Relaxed structures from a DFT study of the etch step (*N)2(*NH)Si(OH) + HF(g) + NH3(g) → (*N)(*NH)SiF(OH) + *NH + NH3(g) (HF breaking the Si-N back bond (to *N), with NH3 as the proton's relay) on β-Si3N4(0001) with 6.0 OH and 6.0 NH per nm²

They can include metastable forms, forms that only their symmetry keeps from distorting, and reference structures, such as a clean host or a free molecule. Many lattices were held, and may come from another functional. Learned potentials proposed many of the starting structures, and made any amorphous part.

A slab (1 F, 40 H, 61 N, 9 O and 45 Si atoms), relaxed in r2SCAN+rVV10 with the first 60 atoms held:
156
Lattice="13.1581 0 0 -6.5791 11.3953 0 0 0 25" pbc="T T F"
H 10.907 0.976 6
H 6.859 1.361 6
H 1.971 1.461 6
H 4.328 4.775 6
H 0.28 5.159 6
H 8.55 5.26 6
H -2.251 8.573 6
H 6.859 8.958 6
H 1.971 9.058 6
H 4.546 1.866 6.36
H -0.657 2.727 6.36
H 9.269 3.005 6.359
H -2.033 5.664 6.36
H 5.922 6.525 6.36
H 2.689 6.803 6.359
H 4.546 9.463 6.36
H -0.657 10.323 6.36
H -3.89 10.602 6.359
N 8.772 0 7.197
Si 10.487 0.212 7.197
Si 7.731 1.379 7.197
Si 1.52 2.207 7.197
N -0.203 2.392 7.197
N 4.609 2.426 7.197
N 8.752 2.779 7.197
N 2.193 3.798 7.197
Si 3.908 4.011 7.197
Si 1.152 5.177 7.197
Si 8.099 6.006 7.197
N -1.97 6.225 7.197
N 6.376 6.191 7.197
N 2.173 6.577 7.197
N -4.386 7.597 7.197
Si -2.672 7.809 7.197
Si 7.731 8.975 7.197
Si 1.52 9.804 7.197
N -0.203 9.989 7.197
N 4.609 10.023 7.197
N -4.406 10.375 7.197
N 4.386 0 8.649
N 10.985 1.02 8.649
N 1.97 1.372 8.649
N 6.783 1.406 8.649
Si 5.059 1.591 8.649
Si -1.152 2.42 8.649
Si 9.251 3.586 8.649
N -2.193 3.799 8.649
N 4.406 4.818 8.649
N 0.203 5.205 8.649
N 8.549 5.171 8.649
Si -1.52 5.389 8.649
Si 5.427 6.218 8.649
Si 2.672 7.384 8.649
N 4.386 7.597 8.649
N -2.173 8.617 8.649
N 1.97 8.969 8.649
N 6.782 9.003 8.649
Si 5.059 9.188 8.649
Si -1.152 10.017 8.649
Si -3.908 11.183 8.649
N 8.775 0.009 10.117
Si 10.497 0.203 10.102
Si 7.739 1.396 10.097
Si 1.49 2.187 10.136
N -0.232 2.41 10.107
N 4.605 2.409 10.093
N 8.76 2.796 10.097
Si 3.91 3.996 10.105
Si 1.161 5.183 10.105
Si 8.079 6.004 10.098
N -1.96 6.211 10.094
N 6.355 6.194 10.098
N 2.191 6.585 10.097
N 8.774 7.587 10.125
Si -2.664 7.795 10.095
Si 7.741 8.975 10.095
Si 1.51 9.818 10.089
N -0.212 9.994 10.089
N 4.623 10.012 10.1
N -4.36 10.343 10.071
N 2.189 3.782 10.175
N 6.795 1.448 11.545
Si 2.673 7.432 11.542
N -2.136 8.574 11.546
N 1.94 8.989 11.538
Si -3.862 11.133 11.526
N 10.99 1.008 11.554
N 1.874 1.254 11.559
Si 5.075 1.588 11.551
Si -1.209 2.446 11.555
Si 9.223 3.613 11.56
N 10.937 3.829 11.635
N 4.408 4.797 11.56
N 0.228 5.241 11.561
N 8.5 5.175 11.552
Si -1.499 5.398 11.556
Si 5.41 6.212 11.56
N 4.393 7.609 11.644
N 6.814 9.035 11.555
Si 5.089 9.199 11.571
Si -1.147 9.99 11.551
N -2.165 11.389 11.619
N -4.258 10.238 12.92
Si 10.461 0.228 13.024
Si 7.717 1.372 13.017
N 4.518 2.415 12.951
N -0.238 2.52 12.97
N 8.749 2.744 12.97
Si 3.911 4.019 13.037
Si 1.168 5.222 13.028
Si 8.108 6.015 13.02
N -2.016 6.231 12.972
N 6.409 6.241 12.964
N 2.183 6.602 12.962
Si -2.682 7.815 13.016
Si 7.765 8.962 13.016
Si 1.535 9.827 13.01
N -0.169 10.017 12.966
N 4.513 10.028 12.962
N 8.756 0.014 13.14
Si 1.078 1.455 13.071
N -4.376 7.582 13.155
F 0.157 0.132 13.308
N 2.222 3.908 13.348
H 3.924 1.808 13.519
H -0.281 3.374 13.515
H 9.533 2.621 13.616
H -2.52 5.606 13.604
H 2.981 6.467 13.585
H 6.108 6.966 13.618
H 4.034 9.399 13.607
H -3.497 10.173 13.591
H -0.472 10.746 13.615
H -0.624 5.8 14.137
H 11.715 1.59 14.186
H 5.931 1.921 14.151
H 8.45 4.211 14.208
H 5.408 5.166 14.166
H 1.885 8.038 14.195
H -1.274 8.985 14.208
H 6.064 9.592 14.237
O 10.862 1.138 14.318
O 6.706 1.342 14.297
O 4.503 4.84 14.328
O 0.147 5.221 14.309
O 8.618 5.165 14.317
O -2.186 8.661 14.323
O 6.777 8.935 14.316
O 2.045 8.993 14.318
O 2.04 1.412 14.4
H 2.144 3.728 14.383
H 1.941 0.567 14.856
N 2.199 3.948 16.267
H 3.07 4.44 16.437
H 1.436 4.565 16.524
H 2.171 3.148 16.889

A slab (1 F, 40 H, 61 N, 9 O and 45 Si atoms), relaxed in r2SCAN+rVV10 with the first 60 atoms held:
156
Lattice="13.1581 0 0 -6.5791 11.3953 0 0 0 25" pbc="T T F"
H 10.907 0.976 6
H 6.859 1.361 6
H 1.971 1.461 6
H 4.328 4.775 6
H 0.28 5.159 6
H 8.55 5.26 6
H -2.251 8.573 6
H 6.859 8.958 6
H 1.971 9.058 6
H 4.546 1.866 6.36
H -0.657 2.727 6.36
H 9.269 3.005 6.359
H -2.033 5.664 6.36
H 5.922 6.525 6.36
H 2.689 6.803 6.359
H 4.546 9.463 6.36
H -0.657 10.323 6.36
H -3.89 10.602 6.359
N 8.772 0 7.197
Si 10.487 0.212 7.197
Si 7.731 1.379 7.197
Si 1.52 2.207 7.197
N -0.203 2.392 7.197
N 4.609 2.426 7.197
N 8.752 2.779 7.197
N 2.193 3.798 7.197
Si 3.908 4.011 7.197
Si 1.152 5.177 7.197
Si 8.099 6.006 7.197
N -1.97 6.225 7.197
N 6.376 6.191 7.197
N 2.173 6.577 7.197
N -4.386 7.597 7.197
Si -2.672 7.809 7.197
Si 7.731 8.975 7.197
Si 1.52 9.804 7.197
N -0.203 9.989 7.197
N 4.609 10.023 7.197
N -4.406 10.375 7.197
N 4.386 0 8.649
N 10.985 1.02 8.649
N 1.97 1.372 8.649
N 6.783 1.406 8.649
Si 5.059 1.591 8.649
Si -1.152 2.42 8.649
Si 9.251 3.586 8.649
N -2.193 3.799 8.649
N 4.406 4.818 8.649
N 0.203 5.205 8.649
N 8.549 5.171 8.649
Si -1.52 5.389 8.649
Si 5.427 6.218 8.649
Si 2.672 7.384 8.649
N 4.386 7.597 8.649
N -2.173 8.617 8.649
N 1.97 8.969 8.649
N 6.782 9.003 8.649
Si 5.059 9.188 8.649
Si -1.152 10.017 8.649
Si -3.908 11.183 8.649
N 8.772 0 10.121
Si 10.493 0.198 10.098
Si 7.74 1.39 10.097
Si 1.51 2.211 10.102
N -0.218 2.396 10.101
N 4.617 2.414 10.097
N 8.768 2.788 10.098
N 2.194 3.804 10.122
Si 3.914 3.998 10.096
Si 1.16 5.191 10.094
Si 8.086 6.006 10.098
N -1.967 6.206 10.098
N 6.359 6.189 10.099
N 2.185 6.591 10.098
N -4.383 7.593 10.115
Si -2.664 7.797 10.101
Si 7.74 8.981 10.096
Si 1.499 9.808 10.096
N -0.225 9.996 10.101
N 4.615 10.006 10.099
N -4.399 10.388 10.1
N 10.998 0.994 11.55
N 6.799 1.432 11.548
N 4.416 4.797 11.549
N 0.215 5.232 11.546
N 8.518 5.165 11.548
N 1.939 8.976 11.546
N 6.793 8.973 11.536
N 1.965 1.395 11.553
Si 5.077 1.585 11.558
Si -1.157 2.401 11.567
Si 9.247 3.598 11.561
Si -1.511 5.385 11.561
Si 5.417 6.208 11.56
Si 2.665 7.412 11.554
N -2.163 8.59 11.554
Si 5.084 9.181 11.559
Si -1.175 10.006 11.567
Si -3.924 11.199 11.568
N 4.381 0.006 11.65
N -2.19 3.793 11.663
N 4.383 7.596 11.66
N -4.45 10.323 12.923
Si 10.473 0.217 13.015
Si 7.73 1.358 13.015
Si 1.55 2.204 13.029
N -0.155 2.42 12.974
N 4.568 2.446 12.967
N 8.764 2.728 12.968
Si 3.889 4.017 13.004
Si 1.152 5.168 12.997
Si 8.112 6.005 13.016
N -2.017 6.238 12.97
N 6.401 6.205 12.981
N 2.183 6.54 12.963
Si -2.695 7.83 13.03
Si 7.732 8.949 13.008
Si 1.532 9.819 13.013
N -0.169 10.024 12.966
N 4.573 10.041 12.961
N 8.774 0 13.144
N 8.767 7.582 13.137
N 2.19 3.814 13.162
H 4.079 1.817 13.609
H 9.539 2.628 13.626
H -0.478 3.12 13.642
H -2.51 5.618 13.616
H 2.975 6.435 13.598
H 6.126 6.962 13.613
H 4.127 9.417 13.635
H -0.487 10.721 13.641
H -4.134 10.72 13.803
H 6.007 1.951 14.223
H 8.455 4.213 14.223
H 5.267 5.239 14.192
H -0.593 5.778 14.166
H 1.876 8.018 14.184
O 10.927 1.084 14.322
O 2.129 1.328 14.262
O 6.748 1.328 14.317
H 11.857 1.361 14.272
O 4.359 4.89 14.318
O 0.172 5.183 14.316
O 8.634 5.166 14.315
O 6.754 8.892 14.317
H -1.3 8.973 14.264
O 2.052 8.969 14.308
H 6.065 9.575 14.283
O -2.205 8.636 14.352
H 2.028 1.691 15.196
H 3.051 4.882 15.952
H 1.41 5.074 16.001
N 2.211 4.675 16.492
F 1.864 2.28 16.564
H 2.034 3.372 16.556
H 2.29 5.098 17.409

A slab (1 F, 40 H, 61 N, 9 O and 45 Si atoms), relaxed in r2SCAN+rVV10 with the first 60 atoms held:
156
Lattice="13.1581 0 0 -6.5791 11.3953 0 0 0 25" pbc="T T F"
H 10.907 0.976 6
H 6.859 1.361 6
H 1.971 1.461 6
H 4.328 4.775 6
H 0.28 5.159 6
H 8.55 5.26 6
H -2.251 8.573 6
H 6.859 8.958 6
H 1.971 9.058 6
H 4.546 1.866 6.36
H -0.657 2.727 6.36
H 9.269 3.005 6.359
H -2.033 5.664 6.36
H 5.922 6.525 6.36
H 2.689 6.803 6.359
H 4.546 9.463 6.36
H -0.657 10.323 6.36
H -3.89 10.602 6.359
N 8.772 0 7.197
Si 10.487 0.212 7.197
Si 7.731 1.379 7.197
Si 1.52 2.207 7.197
N -0.203 2.392 7.197
N 4.609 2.426 7.197
N 8.752 2.779 7.197
N 2.193 3.798 7.197
Si 3.908 4.011 7.197
Si 1.152 5.177 7.197
Si 8.099 6.006 7.197
N -1.97 6.225 7.197
N 6.376 6.191 7.197
N 2.173 6.577 7.197
N -4.386 7.597 7.197
Si -2.672 7.809 7.197
Si 7.731 8.975 7.197
Si 1.52 9.804 7.197
N -0.203 9.989 7.197
N 4.609 10.023 7.197
N -4.406 10.375 7.197
N 4.386 0 8.649
N 10.985 1.02 8.649
N 1.97 1.372 8.649
N 6.783 1.406 8.649
Si 5.059 1.591 8.649
Si -1.152 2.42 8.649
Si 9.251 3.586 8.649
N -2.193 3.799 8.649
N 4.406 4.818 8.649
N 0.203 5.205 8.649
N 8.549 5.171 8.649
Si -1.52 5.389 8.649
Si 5.427 6.218 8.649
Si 2.672 7.384 8.649
N 4.386 7.597 8.649
N -2.173 8.617 8.649
N 1.97 8.969 8.649
N 6.782 9.003 8.649
Si 5.059 9.188 8.649
Si -1.152 10.017 8.649
Si -3.908 11.183 8.649
Si 10.487 0.198 10.1
Si 7.739 1.389 10.096
Si 1.514 2.215 10.094
N -0.215 2.393 10.098
N 4.617 2.413 10.098
N 8.763 2.789 10.096
N 2.194 3.808 10.12
Si 3.916 4 10.097
Si 1.161 5.194 10.095
Si 8.086 6.007 10.098
N -1.967 6.203 10.1
N 6.359 6.194 10.099
N 2.189 6.591 10.099
N -4.382 7.595 10.119
Si -2.663 7.794 10.1
Si 7.74 8.983 10.098
Si 1.501 9.806 10.096
N -0.224 9.992 10.101
N 4.617 10.007 10.103
N -4.398 10.389 10.099
N 2.188 11.393 10.112
N 10.972 1.001 11.55
N 1.997 1.404 11.537
N 6.797 1.432 11.547
N 4.422 4.796 11.55
N 0.215 5.232 11.546
N 8.52 5.167 11.548
N 1.941 8.972 11.546
N 6.799 8.992 11.545
Si 5.076 1.583 11.557
Si -1.162 2.391 11.558
Si 9.246 3.597 11.559
Si -1.509 5.375 11.56
Si 5.418 6.212 11.563
Si 2.668 7.408 11.559
N -2.156 8.582 11.554
Si 5.086 9.192 11.571
Si -1.168 9.999 11.567
Si -3.917 11.202 11.563
N 10.965 3.789 11.655
N 4.387 7.603 11.669
N -2.192 11.394 11.659
N -0.135 2.386 12.918
N -4.436 10.328 12.929
Si 10.479 0.234 13.033
Si 7.733 1.355 13.009
Si 1.548 2.21 13
N 4.566 2.442 12.968
N 8.759 2.732 12.97
Si 3.897 4.023 13.01
Si 1.153 5.155 12.996
Si 8.114 6.007 13.015
N -2.008 6.227 12.979
N 6.408 6.212 12.977
N 2.18 6.531 12.962
Si -2.687 7.82 13.026
Si 7.739 8.951 13.011
Si 1.537 9.817 13.01
N -0.168 10.014 12.971
N 4.588 10.058 12.979
N 8.775 7.582 13.143
N 2.191 11.393 13.121
N 2.199 3.808 13.15
H 4.118 1.813 13.635
H 9.537 2.626 13.624
H -2.525 5.607 13.606
H 2.959 6.431 13.615
H 6.119 6.949 13.624
H -0.474 10.73 13.632
H 4.145 9.433 13.654
H -0.628 2.626 13.769
H -3.906 10.542 13.768
H -0.61 5.753 14.148
H 6.024 1.968 14.218
H 8.463 4.207 14.197
H 5.266 5.215 14.228
H 1.877 8.025 14.205
H -1.294 8.988 14.23
O 10.865 1.131 14.326
O 6.749 1.327 14.315
O 2.067 1.412 14.332
O 4.356 4.878 14.329
O 0.175 5.186 14.323
O 8.635 5.16 14.313
O -2.199 8.647 14.341
O 6.776 8.892 14.331
O 2.059 8.976 14.311
H 6.106 9.594 14.326
H 1.324 0.981 14.819
H 11.712 1.021 14.836
F -0.117 1.07 15.679
H 0.456 4.013 15.678
H 0.296 2.252 16.07
H 1.779 3.159 16.176
N 0.777 3.266 16.32
H 0.598 3.54 17.281

A slab (1 F, 40 H, 61 N, 9 O and 45 Si atoms), relaxed in r2SCAN+rVV10 with the first 60 atoms held:
156
Lattice="13.1581 0 0 -6.5791 11.3953 0 0 0 25" pbc="T T F"
H 10.907 0.976 6
H 6.859 1.361 6
H 1.971 1.461 6
H 4.328 4.775 6
H 0.28 5.159 6
H 8.55 5.26 6
H -2.251 8.573 6
H 6.859 8.958 6
H 1.971 9.058 6
H 4.546 1.866 6.36
H -0.657 2.727 6.36
H 9.269 3.005 6.359
H -2.033 5.664 6.36
H 5.922 6.525 6.36
H 2.689 6.803 6.359
H 4.546 9.463 6.36
H -0.657 10.323 6.36
H -3.89 10.602 6.359
N 8.772 0 7.197
Si 10.487 0.212 7.197
Si 7.731 1.379 7.197
Si 1.52 2.207 7.197
N -0.203 2.392 7.197
N 4.609 2.426 7.197
N 8.752 2.779 7.197
N 2.193 3.798 7.197
Si 3.908 4.011 7.197
Si 1.152 5.177 7.197
Si 8.099 6.006 7.197
N -1.97 6.225 7.197
N 6.376 6.191 7.197
N 2.173 6.577 7.197
N -4.386 7.597 7.197
Si -2.672 7.809 7.197
Si 7.731 8.975 7.197
Si 1.52 9.804 7.197
N -0.203 9.989 7.197
N 4.609 10.023 7.197
N -4.406 10.375 7.197
N 4.386 0 8.649
N 10.985 1.02 8.649
N 1.97 1.372 8.649
N 6.783 1.406 8.649
Si 5.059 1.591 8.649
Si -1.152 2.42 8.649
Si 9.251 3.586 8.649
N -2.193 3.799 8.649
N 4.406 4.818 8.649
N 0.203 5.205 8.649
N 8.549 5.171 8.649
Si -1.52 5.389 8.649
Si 5.427 6.218 8.649
Si 2.672 7.384 8.649
N 4.386 7.597 8.649
N -2.173 8.617 8.649
N 1.97 8.969 8.649
N 6.782 9.003 8.649
Si 5.059 9.188 8.649
Si -1.152 10.017 8.649
Si -3.908 11.183 8.649
Si 10.489 0.202 10.102
Si 7.741 1.39 10.094
Si 1.505 2.21 10.094
N -0.22 2.393 10.101
N 4.614 2.411 10.097
N 8.762 2.792 10.097
N 2.194 3.801 10.128
Si 3.914 3.998 10.097
Si 1.16 5.19 10.098
Si 8.085 6.006 10.098
N -1.965 6.204 10.102
N 6.359 6.197 10.1
N 2.191 6.586 10.096
N -4.386 7.596 10.121
Si -2.664 7.792 10.098
Si 7.74 8.987 10.098
Si 1.504 9.807 10.094
N -0.222 9.991 10.099
N 4.616 10.009 10.102
N -4.392 10.387 10.098
N 2.19 11.394 10.109
N 1.975 1.385 11.536
N 6.797 1.427 11.542
N 4.419 4.798 11.55
N 8.521 5.172 11.55
N 1.942 8.967 11.541
N 10.978 0.999 11.554
Si 5.08 1.584 11.555
Si -1.164 2.396 11.57
Si 9.243 3.599 11.564
N 0.22 5.227 11.551
Si -1.504 5.375 11.566
Si 5.417 6.212 11.563
Si 2.671 7.404 11.555
N -2.162 8.586 11.55
N 6.802 9.027 11.551
Si 5.082 9.198 11.571
Si -1.163 9.996 11.562
Si -3.908 11.201 11.558
N 10.962 3.792 11.658
N 4.39 7.607 11.665
N -2.189 11.392 11.66
N -0.143 2.388 12.932
Si 10.472 0.239 13.037
Si 7.732 1.352 13.006
Si 1.537 2.21 12.999
N 4.571 2.442 12.963
N 8.747 2.735 12.97
Si 3.899 4.019 13.011
Si 1.15 5.155 13.012
Si 8.116 6.013 13.017
N -2.007 6.233 12.975
N 6.41 6.22 12.974
N 2.191 6.522 12.953
Si -2.685 7.811 13.017
Si 7.737 8.957 13.015
Si 1.536 9.811 13.004
N -0.17 10.006 12.971
N 4.585 10.058 12.987
N -4.397 10.334 12.966
N -4.384 7.594 13.143
N 2.186 11.386 13.105
N 2.2 3.797 13.177
H 4.089 1.816 13.611
H 9.522 2.62 13.629
H -2.474 5.61 13.637
H 2.965 6.433 13.613
H 6.115 6.949 13.626
H 4.105 9.435 13.64
H -3.621 10.238 13.625
H -0.463 10.737 13.622
H -0.554 2.738 13.796
H 1.867 0.445 14.248
H 6.014 1.949 14.213
H 8.468 4.225 14.228
H 5.269 5.205 14.242
H 1.879 8.02 14.204
H -1.309 9.008 14.216
H 6.026 9.562 14.228
O 10.763 1.125 14.348
O 6.741 1.307 14.306
O 2.093 1.39 14.308
O 4.357 4.874 14.33
O 8.635 5.18 14.32
H -0.543 5.772 14.26
O -2.222 8.684 14.317
O 6.755 8.922 14.319
O 2.063 8.971 14.304
O 0.219 5.175 14.351
H 11.575 1.388 14.835
H 1.804 3.798 15.599
F -0.628 2.265 15.775
H 0.336 2.746 16.092
N 1.445 3.32 16.423
H 2.132 2.63 16.706
H 1.323 4.003 17.162

A slab (1 F, 40 H, 61 N, 9 O and 45 Si atoms), relaxed in r2SCAN+rVV10 with the first 60 atoms held:
156
Lattice="13.1581 0 0 -6.5791 11.3953 0 0 0 25" pbc="T T F"
H 10.907 0.976 6
H 6.859 1.361 6
H 1.971 1.461 6
H 4.328 4.775 6
H 0.28 5.159 6
H 8.55 5.26 6
H -2.251 8.573 6
H 6.859 8.958 6
H 1.971 9.058 6
H 4.546 1.866 6.36
H -0.657 2.727 6.36
H 9.269 3.005 6.359
H -2.033 5.664 6.36
H 5.922 6.525 6.36
H 2.689 6.803 6.359
H 4.546 9.463 6.36
H -0.657 10.323 6.36
H -3.89 10.602 6.359
N 8.772 0 7.197
Si 10.487 0.212 7.197
Si 7.731 1.379 7.197
Si 1.52 2.207 7.197
N -0.203 2.392 7.197
N 4.609 2.426 7.197
N 8.752 2.779 7.197
N 2.193 3.798 7.197
Si 3.908 4.011 7.197
Si 1.152 5.177 7.197
Si 8.099 6.006 7.197
N -1.97 6.225 7.197
N 6.376 6.191 7.197
N 2.173 6.577 7.197
N -4.386 7.597 7.197
Si -2.672 7.809 7.197
Si 7.731 8.975 7.197
Si 1.52 9.804 7.197
N -0.203 9.989 7.197
N 4.609 10.023 7.197
N -4.406 10.375 7.197
N 4.386 0 8.649
N 10.985 1.02 8.649
N 1.97 1.372 8.649
N 6.783 1.406 8.649
Si 5.059 1.591 8.649
Si -1.152 2.42 8.649
Si 9.251 3.586 8.649
N -2.193 3.799 8.649
N 4.406 4.818 8.649
N 0.203 5.205 8.649
N 8.549 5.171 8.649
Si -1.52 5.389 8.649
Si 5.427 6.218 8.649
Si 2.672 7.384 8.649
N 4.386 7.597 8.649
N -2.173 8.617 8.649
N 1.97 8.969 8.649
N 6.782 9.003 8.649
Si 5.059 9.188 8.649
Si -1.152 10.017 8.649
Si -3.908 11.183 8.649
Si 10.485 0.199 10.099
Si 7.741 1.389 10.096
Si 1.51 2.211 10.098
N -0.217 2.395 10.098
N 4.616 2.412 10.098
N 8.758 2.793 10.096
N 2.195 3.805 10.124
Si 3.915 3.997 10.093
Si 1.16 5.194 10.094
Si 8.086 6.007 10.098
N -1.965 6.206 10.1
N 6.36 6.191 10.1
N 2.188 6.59 10.099
N -4.38 7.592 10.113
Si -2.662 7.795 10.1
Si 7.741 8.979 10.102
Si 1.5 9.805 10.098
N -0.223 9.992 10.099
N 4.619 10.009 10.1
N -4.399 10.389 10.1
N 2.186 11.392 10.112
N 10.947 1.016 11.544
N 1.986 1.396 11.549
Si 5.084 1.574 11.549
Si -1.184 2.399 11.547
N 0.213 5.23 11.546
N 1.939 8.972 11.548
N 6.802 1.439 11.55
Si 9.238 3.604 11.559
N 10.953 3.801 11.642
N 4.431 4.79 11.551
N 8.505 5.17 11.555
Si -1.512 5.382 11.565
Si 5.421 6.214 11.563
Si 2.672 7.414 11.554
N -2.155 8.582 11.553
N 6.807 8.979 11.551
Si 5.092 9.19 11.565
Si -1.162 9.995 11.566
Si -3.913 11.198 11.563
N 4.39 7.597 11.654
N -2.188 11.392 11.652
N -0.165 2.419 12.905
N 2.182 6.523 12.949
N 4.573 10.062 12.925
N -4.415 10.335 12.937
Si 10.485 0.22 13.028
Si 7.737 1.358 13.017
Si 1.504 2.201 13.003
N 4.563 2.426 12.967
N 8.765 2.737 12.977
Si 3.89 4.001 12.982
Si 1.155 5.148 12.984
Si 8.106 6.017 13.023
N -1.999 6.234 12.985
N 6.391 6.21 12.997
Si -2.692 7.82 13.025
Si 7.733 8.972 13.032
Si 1.553 9.818 13.02
N -0.158 10.021 12.964
N 8.773 0.008 13.142
N 2.198 3.792 13.133
N 8.77 7.588 13.134
H 4.086 1.786 13.602
H 9.547 2.642 13.627
H -2.494 5.611 13.627
H 2.949 6.459 13.617
H 6.095 6.951 13.636
H -0.468 10.732 13.627
H -0.673 2.561 13.77
H 4.542 9.508 13.774
H -3.85 10.506 13.762
H 6.001 1.969 14.175
H 8.46 4.213 14.197
H 1.827 8.022 14.212
H -1.296 8.993 14.219
O 10.974 1.045 14.342
O 6.739 1.349 14.314
H 5.227 5.182 14.28
O 8.623 5.167 14.32
H -0.525 5.73 14.291
O -2.203 8.659 14.335
O 2.019 8.967 14.332
O 1.907 1.476 14.418
O 4.322 4.818 14.355
O 0.256 5.148 14.37
O 6.787 8.972 14.352
H 11.845 0.715 14.706
H 1.14 0.786 14.747
H 6.653 9.887 14.718
F 0.089 0.086 15.14
H 2.028 2.697 15.48
H 2.969 4.091 15.749
H 1.312 4.224 15.679
N 2.089 3.629 16.016
H 2.037 3.492 17.022

A slab (1 F, 37 H, 60 N, 9 O and 45 Si atoms), relaxed in r2SCAN+rVV10 with the first 60 atoms held:
152
Lattice="13.1581 0 0 -6.5791 11.3953 0 0 0 25" pbc="T T F"
H 10.907 0.976 6
H 6.859 1.361 6
H 1.971 1.461 6
H 4.328 4.775 6
H 0.28 5.159 6
H 8.55 5.26 6
H -2.251 8.573 6
H 6.859 8.958 6
H 1.971 9.058 6
H 4.546 1.866 6.36
H -0.657 2.727 6.36
H 9.269 3.005 6.359
H -2.033 5.664 6.36
H 5.922 6.525 6.36
H 2.689 6.803 6.359
H 4.546 9.463 6.36
H -0.657 10.323 6.36
H -3.89 10.602 6.359
N 8.772 0 7.197
Si 10.487 0.212 7.197
Si 7.731 1.379 7.197
Si 1.52 2.207 7.197
N -0.203 2.392 7.197
N 4.609 2.426 7.197
N 8.752 2.779 7.197
N 2.193 3.798 7.197
Si 3.908 4.011 7.197
Si 1.152 5.177 7.197
Si 8.099 6.006 7.197
N -1.97 6.225 7.197
N 6.376 6.191 7.197
N 2.173 6.577 7.197
N -4.386 7.597 7.197
Si -2.672 7.809 7.197
Si 7.731 8.975 7.197
Si 1.52 9.804 7.197
N -0.203 9.989 7.197
N 4.609 10.023 7.197
N -4.406 10.375 7.197
N 4.386 0 8.649
N 10.985 1.02 8.649
N 1.97 1.372 8.649
N 6.783 1.406 8.649
Si 5.059 1.591 8.649
Si -1.152 2.42 8.649
Si 9.251 3.586 8.649
N -2.193 3.799 8.649
N 4.406 4.818 8.649
N 0.203 5.205 8.649
N 8.549 5.171 8.649
Si -1.52 5.389 8.649
Si 5.427 6.218 8.649
Si 2.672 7.384 8.649
N 4.386 7.597 8.649
N -2.173 8.617 8.649
N 1.97 8.969 8.649
N 6.782 9.003 8.649
Si 5.059 9.188 8.649
Si -1.152 10.017 8.649
Si -3.908 11.183 8.649
N 8.772 0.014 10.13
Si 10.494 0.214 10.107
Si 7.734 1.404 10.101
Si 1.509 2.208 10.093
N -0.218 2.409 10.117
N 4.599 2.409 10.094
N 8.77 2.795 10.103
N 2.19 3.798 10.138
Si 3.906 4 10.103
Si 1.157 5.188 10.111
Si 8.076 5.99 10.104
N -1.964 6.211 10.099
N 6.348 6.176 10.105
N 2.183 6.592 10.098
N 8.762 7.573 10.117
Si -2.678 7.796 10.092
Si 7.745 8.966 10.088
Si 1.508 9.817 10.092
N -0.215 9.991 10.095
N 4.612 10.018 10.098
N -4.344 10.317 10.066
N 1.924 1.259 11.447
N 6.782 1.453 11.547
Si 2.677 7.424 11.544
N -2.206 8.62 11.533
N 1.948 8.987 11.542
N 6.802 9.047 11.541
Si -3.873 11.14 11.518
N 10.996 1.012 11.578
Si 5.055 1.597 11.562
Si -1.132 2.424 11.598
Si 9.257 3.61 11.568
N 4.375 4.796 11.568
N 0.222 5.229 11.572
N 8.522 5.169 11.556
Si -1.507 5.398 11.57
Si 5.405 6.195 11.569
N 4.395 7.605 11.645
Si 5.084 9.19 11.553
Si -1.165 9.991 11.55
N -2.176 11.391 11.64
N -2.18 3.799 11.659
H 1.095 1.183 12.037
N -2.026 6.285 12.916
Si 10.429 0.206 12.995
Si 7.705 1.374 13.012
N -0.183 2.298 13.046
N 4.487 2.427 12.961
N 8.753 2.731 12.964
Si 3.837 4.014 13.038
Si 8.129 6.022 13.025
N 6.416 6.221 12.959
N 2.202 6.584 12.958
Si -2.702 7.827 13.006
Si 7.723 8.973 13.014
Si 1.514 9.807 13.009
N -0.181 9.995 12.961
N 4.547 10.039 12.963
N -4.404 10.356 12.967
N 8.737 0 13.144
Si 1.12 5.272 13.052
N 8.756 7.617 13.136
N 2.13 3.89 13.317
H 3.912 1.798 13.529
H 9.506 2.689 13.648
H 2.98 6.467 13.609
H 6.105 6.923 13.632
H 4.076 9.4 13.606
H -3.627 10.233 13.623
H -0.503 10.692 13.635
H -0.87 2.004 13.755
H -1.881 5.806 13.798
H 1.948 0.454 13.971
Si 1.234 2.597 13.963
H 5.935 1.922 14.189
H 5.301 5.17 14.196
H 6.006 9.591 14.215
O 10.91 1.073 14.324
O 6.714 1.343 14.306
H 8.374 4.255 14.28
O 4.379 4.88 14.316
O 0.118 5.435 14.332
H 1.868 8.051 14.265
O -2.261 8.69 14.321
H -1.323 8.936 14.298
O 2.053 9.004 14.327
O 6.731 8.951 14.31
O 2.138 1.324 14.389
O 8.587 5.198 14.351
H 0.265 4.818 15.061
H 10.486 0.833 15.154
F 0.64 3.064 15.396
